Relaxed structures: Cmcm TiSi2(001) on P42/mnm IrO2(101)

2 cells of TiSi2(001) on 2 of IrO2(101), with [110] along [1-1-1]; the film is strained by +4.3% and −1.4% in the plane and −0.5% along its normal. The learned potential PET-MAD placed the film on the substrate, for up to three pairs of terminations. DFT then relaxed up to 6 Å on each side of the interface, with the rest of the substrate held and the rest of the film rigid, and the same atoms of each slab alone.

The interface (20 Ir, 40 O, 28 Si and 14 Ti atoms), relaxed in r2SCAN+rVV10:
102
Lattice="4.4701 5.4736 0 -4.4701 5.4736 0 0 0 38.4" pbc="T T F"
O 0.859 3.43 7.178
O -3.102 6.166 7.181
O 1.369 6.166 7.181
O 0.859 8.904 7.178
Ir 0.114 1.889 7.979
Ir -2.353 4.625 7.979
Ir 2.117 4.625 7.979
Ir 0.114 7.362 7.979
O -1.372 2.982 8.745
O -0.87 5.719 8.747
O 3.6 5.719 8.747
O -1.372 8.456 8.745
O 0.831 1.629 9.783
O -3.064 4.37 9.784
O 1.407 4.37 9.784
O 0.831 7.103 9.783
Ir -2.217 2.737 10.538
Ir -0.021 5.474 10.538
Ir 4.449 5.474 10.538
Ir -2.217 8.211 10.538
O -0.849 3.854 11.344
O -1.389 6.591 11.344
O 3.081 6.591 11.344
O -0.849 9.327 11.344
O 1.38 2.519 12.337
O -3.615 5.256 12.337
O 0.855 5.256 12.337
O 1.38 7.992 12.337
Ir 0 3.646 13.134
Ir -2.235 6.383 13.134
Ir 2.235 6.383 13.134
Ir 0 9.12 13.134
O -0.828 2.015 13.916
O -1.406 4.751 13.915
O 3.066 4.756 13.929
O -0.837 7.493 13.922
O 0.846 3.452 14.925
O -3.069 6.19 14.925
O 1.402 6.181 14.923
O 0.827 8.918 14.922
Ir -0.002 1.836 15.703
Ir -2.234 4.561 15.696
Ir 2.251 4.563 15.737
Ir -0.013 7.281 15.712
O -1.403 2.93 16.435
O -0.802 5.625 16.437
O 3.661 5.669 16.46
O -1.423 8.379 16.491
O -3.061 4.423 17.494
O 0.776 7.115 17.519
O 0.766 1.71 17.552
O 1.508 4.416 17.592
Ir 2.125 8.284 18.331
Ir 0.064 0.081 18.391
Ir 2.201 2.733 18.408
Ir 0.052 5.478 18.374
O -1.536 6.429 19.006
O -0.82 3.799 19.058
O 2.95 6.604 19.131
O -0.643 9.267 19.226
Si 0.845 8.751 20.166
Si 0.831 6.107 20.498
Ti -2.608 6.342 20.488
Si -0.725 0.963 20.612
Ti 0.157 3.517 20.578
Si 2.758 3.518 20.629
Si -0.699 5.282 22.229
Si -1.738 2.366 22.283
Si -3.998 4.954 22.277
Si 1.549 2.475 22.438
Ti 2.211 5.164 22.426
Ti -0.048 7.88 22.368
Si -0.631 0.919 24.069
Ti -0.107 3.503 24.135
Si -2.879 3.637 24.085
Si 0.541 6.129 24.108
Ti -2.332 6.193 24.142
Si -1.633 8.893 24.151
Si -1.739 2.288 25.893
Si 1.514 2.493 25.893
Si -3.974 5.025 25.893
Si -0.722 5.23 25.893
Ti 2.226 5.178 25.892
Ti -0.009 7.915 25.892
Si -0.626 0.893 27.642
Ti -0.122 3.476 27.611
Si -2.862 3.63 27.642
Ti -2.357 6.213 27.611
Si 0.619 6.176 27.644
Si -1.616 8.913 27.644
Si 1.51 2.505 29.374
Si -0.725 5.242 29.374
Ti 2.204 5.17 29.432
Ti -0.031 7.907 29.432
Si -1.732 2.273 29.453
Si -3.967 5.009 29.453
Si -0.581 0.903 31.141
Ti -0.103 3.5 31.079
Si -2.816 3.64 31.141
Ti -2.338 6.237 31.079
Si 2.58 3.326 31.301
Si 0.345 6.063 31.301

The strained slab of Cmcm TiSi2(001) alone (28 Si and 14 Ti atoms), relaxed in r2SCAN+rVV10:
42
Lattice="4.4701 5.4736 0 -4.4701 5.4736 0 0 0 24" pbc="T T F"
Si 2.59 3.344 6.578
Si 0.355 6.081 6.578
Si -0.584 0.917 6.698
Si -2.82 3.654 6.698
Ti -0.077 3.528 6.789
Ti -2.312 6.265 6.789
Si -1.73 2.293 8.377
Si -3.965 5.03 8.377
Ti 2.176 5.192 8.419
Ti -0.06 7.929 8.419
Si 1.514 2.523 8.487
Si -0.721 5.26 8.487
Si -0.638 0.926 10.208
Ti -0.114 3.509 10.247
Si 2.812 3.457 10.222
Si -2.873 3.663 10.208
Ti -2.349 6.246 10.247
Si 0.577 6.194 10.222
Si -1.738 2.324 12.005
Si 1.514 2.529 12.004
Si -3.974 5.06 12.005
Ti 2.226 5.213 12.004
Si -0.721 5.266 12.004
Ti -0.009 7.95 12.004
Ti -0.122 3.512 13.723
Ti -2.357 6.249 13.723
Si -0.626 0.928 13.753
Si -2.861 3.665 13.753
Si 0.62 6.211 13.756
Si -1.615 8.948 13.756
Si 1.51 2.54 15.486
Ti 2.205 5.205 15.543
Si -0.725 5.277 15.486
Ti -0.03 7.942 15.543
Si -1.732 2.308 15.565
Si -3.967 5.045 15.565
Ti -0.103 3.535 17.191
Ti -2.338 6.272 17.191
Si -0.581 0.939 17.252
Si -2.816 3.675 17.252
Si 2.58 3.362 17.413
Si 0.345 6.099 17.413
